Relaxed structures from a DFT study of CpH adsorbed on Si-terminated CoSi2(111)

They can include metastable forms and reference structures, such as a clean host or a free molecule. Learned potentials proposed many of the starting structures, and made any amorphous part.

A slab (C5Co36H6Si72), relaxed in rev-vdW-DF2 with the first 54 atoms held:
119
Lattice="11.3475 0 0 -5.6737 9.8272 0 0 0 27.5" pbc="T T F"
Si 0 2.184 6
Si 3.783 2.184 6
Si 7.565 2.184 6
Si -1.891 5.46 6
Si 1.891 5.46 6
Si 5.674 5.46 6
Si -3.782 8.735 6
Si 0 8.735 6
Si 3.783 8.735 6
Co 1.891 1.092 6.772
Co 5.674 1.092 6.772
Co 9.456 1.092 6.772
Co 0 4.368 6.772
Co 3.783 4.368 6.772
Co 7.565 4.368 6.772
Co -1.891 7.643 6.772
Co 1.891 7.643 6.772
Co 5.674 7.643 6.772
Si 0 0 7.544
Si 3.783 0 7.544
Si 7.565 0 7.544
Si -1.891 3.276 7.544
Si 1.891 3.276 7.544
Si 5.674 3.276 7.544
Si -3.783 6.552 7.544
Si 0 6.552 7.544
Si 3.783 6.552 7.544
Si 1.891 1.092 9.088
Si 5.674 1.092 9.088
Si 9.456 1.092 9.088
Si 0 4.368 9.088
Si 3.783 4.368 9.088
Si 7.565 4.368 9.088
Si -1.891 7.643 9.088
Si 1.891 7.643 9.088
Si 5.674 7.643 9.088
Co 0 0 9.861
Co 3.783 0 9.861
Co 7.565 0 9.861
Co -1.891 3.276 9.861
Co 1.891 3.276 9.861
Co 5.674 3.276 9.861
Co -3.783 6.552 9.861
Co 0 6.552 9.861
Co 3.783 6.552 9.861
Si 0 2.184 10.633
Si 3.783 2.184 10.633
Si 7.565 2.184 10.633
Si -1.891 5.46 10.633
Si 1.891 5.46 10.633
Si 5.674 5.46 10.633
Si -3.782 8.735 10.633
Si 0 8.735 10.633
Si 3.783 8.735 10.633
Si -1.866 3.256 12.186
Si 1.918 3.252 12.181
Si 5.714 3.283 12.194
Si -3.77 6.539 12.182
Si 0.017 6.537 12.183
Si 3.812 6.538 12.195
Si -5.652 9.799 12.183
Si -1.894 9.794 12.194
Si 1.94 9.813 12.194
Co 0.022 2.164 12.937
Co 3.82 2.168 12.913
Co 7.598 2.175 12.933
Co -1.876 5.442 12.933
Co 1.9 5.436 12.916
Co 0.027 8.73 12.915
Co 5.696 5.466 12.974
Co -3.796 8.7 13.021
Co 3.82 8.712 12.974
Si 1.915 1.085 13.661
Si 5.705 1.087 13.686
Si 9.483 1.079 13.715
Si 0.005 4.35 13.69
Si 3.798 4.355 13.683
Si 7.583 4.365 13.717
Si -1.868 7.63 13.659
Si 1.909 7.63 13.683
Si 5.672 7.622 13.83
Si 0.02 2.189 15.249
Si 3.83 2.174 15.214
Si 7.614 2.195 15.246
Si -1.864 5.448 15.246
Si 1.861 5.423 15.196
Si 0.03 8.75 15.216
Si 5.706 5.467 15.303
Si 3.817 8.736 15.302
Si -3.859 8.676 15.372
Co 1.939 1.101 15.921
Co -1.853 7.657 15.921
Co 5.726 1.106 15.994
Co 9.503 1.081 16.021
Co 3.792 4.33 15.977
Co 0.006 4.358 16.008
Co 7.591 4.392 16.024
Co 1.878 7.646 15.977
Co 5.558 7.565 16.291
Si 3.829 0.015 16.576
Si 1.903 3.263 16.645
Si 3.613 6.439 16.569
Si 0.001 6.556 16.644
Si 7.585 0.005 16.671
Si -1.885 3.27 16.688
Si 5.697 3.276 16.67
Si 0.091 0.097 16.804
Si -3.653 6.566 16.807
C 5.791 6.904 18.382
C 5.095 8.118 18.38
H 5.326 5.922 18.5
H 4.012 8.213 18.49
C -4.088 7.108 18.622
H -3.11 9.113 18.561
C -5.333 9.281 18.619
C -3.988 8.609 19.002
H -0.021 0.178 19.364
H -3.648 6.431 19.369
H -3.865 8.681 20.096

A slab (C5Co36H6Si72), relaxed in rev-vdW-DF2 with the first 54 atoms held:
119
Lattice="11.3475 0 0 -5.6737 9.8272 0 0 0 27.5" pbc="T T F"
Si 0 2.184 6
Si 3.783 2.184 6
Si 7.565 2.184 6
Si -1.891 5.46 6
Si 1.891 5.46 6
Si 5.674 5.46 6
Si -3.782 8.735 6
Si 0 8.735 6
Si 3.783 8.735 6
Co 1.891 1.092 6.772
Co 5.674 1.092 6.772
Co 9.456 1.092 6.772
Co 0 4.368 6.772
Co 3.783 4.368 6.772
Co 7.565 4.368 6.772
Co -1.891 7.643 6.772
Co 1.891 7.643 6.772
Co 5.674 7.643 6.772
Si 0 0 7.544
Si 3.783 0 7.544
Si 7.565 0 7.544
Si -1.891 3.276 7.544
Si 1.891 3.276 7.544
Si 5.674 3.276 7.544
Si -3.783 6.552 7.544
Si 0 6.552 7.544
Si 3.783 6.552 7.544
Si 1.891 1.092 9.088
Si 5.674 1.092 9.088
Si 9.456 1.092 9.088
Si 0 4.368 9.088
Si 3.783 4.368 9.088
Si 7.565 4.368 9.088
Si -1.891 7.643 9.088
Si 1.891 7.643 9.088
Si 5.674 7.643 9.088
Co 0 0 9.861
Co 3.783 0 9.861
Co 7.565 0 9.861
Co -1.891 3.276 9.861
Co 1.891 3.276 9.861
Co 5.674 3.276 9.861
Co -3.783 6.552 9.861
Co 0 6.552 9.861
Co 3.783 6.552 9.861
Si 0 2.184 10.633
Si 3.783 2.184 10.633
Si 7.565 2.184 10.633
Si -1.891 5.46 10.633
Si 1.891 5.46 10.633
Si 5.674 5.46 10.633
Si -3.782 8.735 10.633
Si 0 8.735 10.633
Si 3.783 8.735 10.633
Si -1.865 3.258 12.181
Si 1.928 3.26 12.189
Si 5.689 3.259 12.189
Si -3.762 6.539 12.196
Si 0.03 6.539 12.197
Si 3.807 6.534 12.183
Si -5.65 9.801 12.176
Si -1.867 9.796 12.203
Si 1.911 9.802 12.175
Co 0.038 2.171 12.932
Co 3.805 2.157 12.937
Co 7.574 2.171 12.932
Co -1.87 5.442 12.938
Co 1.919 5.447 12.943
Co 5.69 5.448 12.94
Co 3.8 8.705 12.945
Co -3.769 8.718 12.968
Co 0.028 8.718 12.969
Si 9.474 1.076 13.613
Si 1.908 1.073 13.723
Si 5.693 1.073 13.72
Si 3.8 4.346 13.707
Si 0.016 4.357 13.7
Si 7.58 4.356 13.697
Si -1.875 7.633 13.72
Si 1.907 7.629 13.742
Si 5.689 7.629 13.738
Si 0.041 2.196 15.245
Si 3.799 2.151 15.249
Si 7.557 2.196 15.245
Si -1.874 5.449 15.246
Si 1.886 5.413 15.236
Si 5.707 5.413 15.233
Si 3.798 8.75 15.228
Si -3.815 8.704 15.305
Si 0.065 8.702 15.305
Co 9.472 1.133 15.851
Co 1.887 1.065 16.032
Co 5.709 1.063 16.032
Co 3.795 4.346 16.013
Co 0.019 4.362 16.019
Co 7.573 4.362 16.014
Co -1.876 7.645 16.023
Co 1.931 7.58 16.089
Co 5.66 7.582 16.085
Si -1.884 3.267 16.642
Si 3.795 6.496 16.573
Si 3.79 0.009 16.685
Si 7.647 0.036 16.735
Si 11.291 0.038 16.733
Si 1.908 3.246 16.695
Si 5.675 3.248 16.692
Si -3.741 6.525 16.669
Si -0.024 6.525 16.674
C 2.994 7.631 18.075
C 4.591 7.625 18.073
C 2.567 9.081 18.423
C 5.028 9.074 18.417
H 2.592 6.894 18.786
H 4.991 6.888 18.785
H 9.474 0.989 19.029
H 5.905 9.047 19.083
H 1.692 9.058 19.093
C 3.8 9.716 19.094
H 3.801 9.438 20.166

A slab (C5Co36H6Si72), relaxed in rev-vdW-DF2 with the first 54 atoms held:
119
Lattice="11.3475 0 0 -5.6737 9.8272 0 0 0 27.5" pbc="T T F"
Si 0 2.184 6
Si 3.783 2.184 6
Si 7.565 2.184 6
Si -1.891 5.46 6
Si 1.891 5.46 6
Si 5.674 5.46 6
Si -3.782 8.735 6
Si 0 8.735 6
Si 3.783 8.735 6
Co 1.891 1.092 6.772
Co 5.674 1.092 6.772
Co 9.456 1.092 6.772
Co 0 4.368 6.772
Co 3.783 4.368 6.772
Co 7.565 4.368 6.772
Co -1.891 7.643 6.772
Co 1.891 7.643 6.772
Co 5.674 7.643 6.772
Si 0 0 7.544
Si 3.783 0 7.544
Si 7.565 0 7.544
Si -1.891 3.276 7.544
Si 1.891 3.276 7.544
Si 5.674 3.276 7.544
Si -3.783 6.552 7.544
Si 0 6.552 7.544
Si 3.783 6.552 7.544
Si 1.891 1.092 9.088
Si 5.674 1.092 9.088
Si 9.456 1.092 9.088
Si 0 4.368 9.088
Si 3.783 4.368 9.088
Si 7.565 4.368 9.088
Si -1.891 7.643 9.088
Si 1.891 7.643 9.088
Si 5.674 7.643 9.088
Co 0 0 9.861
Co 3.783 0 9.861
Co 7.565 0 9.861
Co -1.891 3.276 9.861
Co 1.891 3.276 9.861
Co 5.674 3.276 9.861
Co -3.783 6.552 9.861
Co 0 6.552 9.861
Co 3.783 6.552 9.861
Si 0 2.184 10.633
Si 3.783 2.184 10.633
Si 7.565 2.184 10.633
Si -1.891 5.46 10.633
Si 1.891 5.46 10.633
Si 5.674 5.46 10.633
Si -3.782 8.735 10.633
Si 0 8.735 10.633
Si 3.783 8.735 10.633
Si -1.868 3.27 12.19
Si 1.916 3.261 12.187
Si 5.702 3.264 12.177
Si -3.751 6.533 12.195
Si 0.016 6.534 12.19
Si 3.813 6.532 12.19
Si -5.642 9.81 12.19
Si -1.867 9.809 12.177
Si 1.919 9.811 12.192
Co 0.017 2.178 12.93
Co 7.594 2.177 12.943
Co -1.869 5.447 12.947
Co 1.905 5.448 12.93
Co 0.021 8.714 12.943
Co 3.811 8.719 12.944
Co 3.805 2.171 12.954
Co 5.704 5.444 12.956
Co -3.754 8.717 12.956
Si 5.696 1.079 13.637
Si 1.907 1.083 13.666
Si 9.477 1.083 13.693
Si 0.015 4.359 13.716
Si 3.798 4.359 13.667
Si 7.584 4.356 13.725
Si -1.872 7.633 13.725
Si 1.909 7.63 13.693
Si 5.697 7.63 13.709
Si 0.009 2.183 15.238
Si 1.897 5.452 15.238
Si 3.808 2.169 15.294
Si 7.596 2.203 15.265
Si 5.706 5.445 15.286
Si -1.879 5.453 15.261
Si -3.753 8.715 15.286
Si -0.001 8.699 15.265
Si 3.819 8.714 15.252
Co 1.894 1.073 15.936
Co 5.711 1.07 15.877
Co 3.801 4.374 15.937
Co 9.484 1.093 15.997
Co 0.011 4.362 16.03
Co 7.575 4.357 16.04
Co -1.877 7.641 16.041
Co 1.904 7.619 15.997
Co 5.694 7.632 16.02
Si 1.935 9.802 16.543
Si 1.909 3.266 16.598
Si 0.016 0.003 16.654
Si -1.883 3.275 16.699
Si -3.763 6.541 16.703
Si 0.005 6.545 16.699
Si 3.788 6.536 16.654
Si 3.82 0.04 16.781
Si 5.661 3.222 16.78
H 6.374 0.678 18.56
C 4.139 0.572 18.718
C 5.366 2.677 18.717
C 5.525 1.174 19.047
C 3.246 1.714 19.027
C 3.933 2.892 19.028
H 2.175 1.613 19.208
H 3.494 3.874 19.207
H 6.062 3.331 19.264
H -1.764 9.473 19.266
H 5.673 1.088 20.141

A slab (C5Co36H6Si72), relaxed in rev-vdW-DF2 with the first 54 atoms held:
119
Lattice="11.3475 0 0 -5.6737 9.8272 0 0 0 27.5" pbc="T T F"
Si 0 2.184 6
Si 3.783 2.184 6
Si 7.565 2.184 6
Si -1.891 5.46 6
Si 1.891 5.46 6
Si 5.674 5.46 6
Si -3.782 8.735 6
Si 0 8.735 6
Si 3.783 8.735 6
Co 1.891 1.092 6.772
Co 5.674 1.092 6.772
Co 9.456 1.092 6.772
Co 0 4.368 6.772
Co 3.783 4.368 6.772
Co 7.565 4.368 6.772
Co -1.891 7.643 6.772
Co 1.891 7.643 6.772
Co 5.674 7.643 6.772
Si 0 0 7.544
Si 3.783 0 7.544
Si 7.565 0 7.544
Si -1.891 3.276 7.544
Si 1.891 3.276 7.544
Si 5.674 3.276 7.544
Si -3.783 6.552 7.544
Si 0 6.552 7.544
Si 3.783 6.552 7.544
Si 1.891 1.092 9.088
Si 5.674 1.092 9.088
Si 9.456 1.092 9.088
Si 0 4.368 9.088
Si 3.783 4.368 9.088
Si 7.565 4.368 9.088
Si -1.891 7.643 9.088
Si 1.891 7.643 9.088
Si 5.674 7.643 9.088
Co 0 0 9.861
Co 3.783 0 9.861
Co 7.565 0 9.861
Co -1.891 3.276 9.861
Co 1.891 3.276 9.861
Co 5.674 3.276 9.861
Co -3.783 6.552 9.861
Co 0 6.552 9.861
Co 3.783 6.552 9.861
Si 0 2.184 10.633
Si 3.783 2.184 10.633
Si 7.565 2.184 10.633
Si -1.891 5.46 10.633
Si 1.891 5.46 10.633
Si 5.674 5.46 10.633
Si -3.782 8.735 10.633
Si 0 8.735 10.633
Si 3.783 8.735 10.633
Si -1.859 3.26 12.188
Si 1.928 3.26 12.193
Si 5.7 3.264 12.18
Si -3.757 6.529 12.194
Si 0.038 6.526 12.191
Si 3.815 6.528 12.193
Si -5.639 9.809 12.19
Si -1.856 9.822 12.197
Si 1.92 9.81 12.19
Co 0.028 2.166 12.932
Co 7.594 2.171 12.935
Co -1.858 5.443 12.932
Co 1.924 5.442 12.946
Co -3.749 8.722 12.934
Co 0.032 8.71 12.928
Co 3.81 8.72 12.931
Co 3.812 2.18 12.967
Co 5.696 5.442 12.962
Si 1.918 1.084 13.712
Si 5.7 1.079 13.683
Si 9.48 1.08 13.7
Si 0.027 4.35 13.707
Si 7.589 4.353 13.692
Si -1.867 7.63 13.702
Si 1.919 7.629 13.713
Si 5.7 7.633 13.702
Si 3.804 4.358 13.753
Si 0.013 2.163 15.24
Si -1.864 5.441 15.243
Si -3.757 8.725 15.248
Si 0.031 8.707 15.237
Si 3.803 8.752 15.23
Si 3.825 2.229 15.308
Si 7.602 2.162 15.253
Si 1.906 5.449 15.256
Si 5.691 5.426 15.287
Co 1.923 1.084 16.015
Co 5.706 1.063 15.96
Co 9.483 1.081 16.012
Co 0.025 4.356 16.015
Co 7.59 4.35 15.982
Co -1.868 7.624 16.006
Co 1.918 7.626 16.028
Co 5.695 7.642 16.001
Co 3.771 4.418 16.133
Si 3.812 6.608 16.641
Si -1.862 9.804 16.643
Si 1.855 3.231 16.677
Si -1.874 3.271 16.685
Si -3.765 6.54 16.66
Si 0.008 6.547 16.692
Si -5.647 9.825 16.688
Si 1.904 9.819 16.681
Si 5.738 3.212 16.759
C 4.073 4.751 18.225
C 5.104 3.627 18.537
H 4.455 5.725 18.602
H 4.219 1.586 18.709
C 2.824 4.347 18.918
H 1.943 4.991 18.96
H 5.941 4.001 19.146
C 4.298 2.532 19.283
C 2.937 3.128 19.497
H 2.132 2.604 20.014
H 4.782 2.254 20.235

A slab (C5Co36H6Si72), relaxed in rev-vdW-DF2 with the first 54 atoms held:
119
Lattice="11.3475 0 0 -5.6737 9.8272 0 0 0 27.5" pbc="T T F"
Si 0 2.184 6
Si 3.783 2.184 6
Si 7.565 2.184 6
Si -1.891 5.46 6
Si 1.891 5.46 6
Si 5.674 5.46 6
Si -3.782 8.735 6
Si 0 8.735 6
Si 3.783 8.735 6
Co 1.891 1.092 6.772
Co 5.674 1.092 6.772
Co 9.456 1.092 6.772
Co 0 4.368 6.772
Co 3.783 4.368 6.772
Co 7.565 4.368 6.772
Co -1.891 7.643 6.772
Co 1.891 7.643 6.772
Co 5.674 7.643 6.772
Si 0 0 7.544
Si 3.783 0 7.544
Si 7.565 0 7.544
Si -1.891 3.276 7.544
Si 1.891 3.276 7.544
Si 5.674 3.276 7.544
Si -3.783 6.552 7.544
Si 0 6.552 7.544
Si 3.783 6.552 7.544
Si 1.891 1.092 9.088
Si 5.674 1.092 9.088
Si 9.456 1.092 9.088
Si 0 4.368 9.088
Si 3.783 4.368 9.088
Si 7.565 4.368 9.088
Si -1.891 7.643 9.088
Si 1.891 7.643 9.088
Si 5.674 7.643 9.088
Co 0 0 9.861
Co 3.783 0 9.861
Co 7.565 0 9.861
Co -1.891 3.276 9.861
Co 1.891 3.276 9.861
Co 5.674 3.276 9.861
Co -3.783 6.552 9.861
Co 0 6.552 9.861
Co 3.783 6.552 9.861
Si 0 2.184 10.633
Si 3.783 2.184 10.633
Si 7.565 2.184 10.633
Si -1.891 5.46 10.633
Si 1.891 5.46 10.633
Si 5.674 5.46 10.633
Si -3.782 8.735 10.633
Si 0 8.735 10.633
Si 3.783 8.735 10.633
Si -1.87 3.266 12.175
Si 1.926 3.268 12.19
Si 5.702 3.259 12.181
Si -3.753 6.53 12.195
Si 0.018 6.541 12.202
Si 3.806 6.525 12.19
Si -5.647 9.812 12.182
Si -1.858 9.812 12.195
Si 1.91 9.813 12.175
Co 0.036 2.181 12.931
Co 3.814 2.173 12.943
Co 7.578 2.176 12.945
Co 1.909 5.449 12.937
Co 5.699 5.438 12.943
Co -3.761 8.722 12.938
Co 3.803 8.705 12.931
Co -1.871 5.441 12.968
Co 0.026 8.727 12.968
Si 9.476 1.08 13.61
Si 1.915 1.08 13.699
Si 5.693 1.081 13.74
Si 0.015 4.357 13.721
Si 3.796 4.36 13.708
Si 7.584 4.356 13.74
Si -1.87 7.631 13.721
Si 1.908 7.635 13.721
Si 5.696 7.629 13.699
Si 0.055 2.181 15.244
Si 3.764 2.171 15.235
Si 7.609 2.159 15.229
Si 1.895 5.457 15.25
Si 5.675 5.482 15.235
Si -3.76 8.722 15.246
Si 3.812 8.69 15.244
Si -1.91 5.413 15.306
Si 0.031 8.775 15.306
Co 9.521 1.055 15.848
Co 1.919 1.084 16.016
Co -0.003 4.347 16.032
Co 3.796 4.36 16.014
Co -1.858 7.625 16.024
Co 5.695 7.624 16.016
Co 1.908 7.656 16.032
Co 5.66 1.127 16.084
Co 7.528 4.362 16.084
Si 5.656 3.286 16.573
Si -5.658 9.818 16.641
Si 7.654 0.027 16.732
Si 9.476 3.185 16.732
Si 1.896 3.284 16.694
Si 0.031 6.534 16.68
Si 3.777 6.543 16.693
Si -3.764 6.582 16.671
Si -1.909 9.796 16.671
C 6.228 2.031 18.076
C 7.026 3.417 18.076
C 7.269 0.933 18.419
C 8.498 3.065 18.419
H 5.389 2.05 18.788
H 6.591 4.133 18.789
H 9.39 1.131 19.026
H 6.81 0.187 19.088
C 8.437 1.68 19.093
H 8.914 3.836 19.088
H 8.2 1.817 20.165
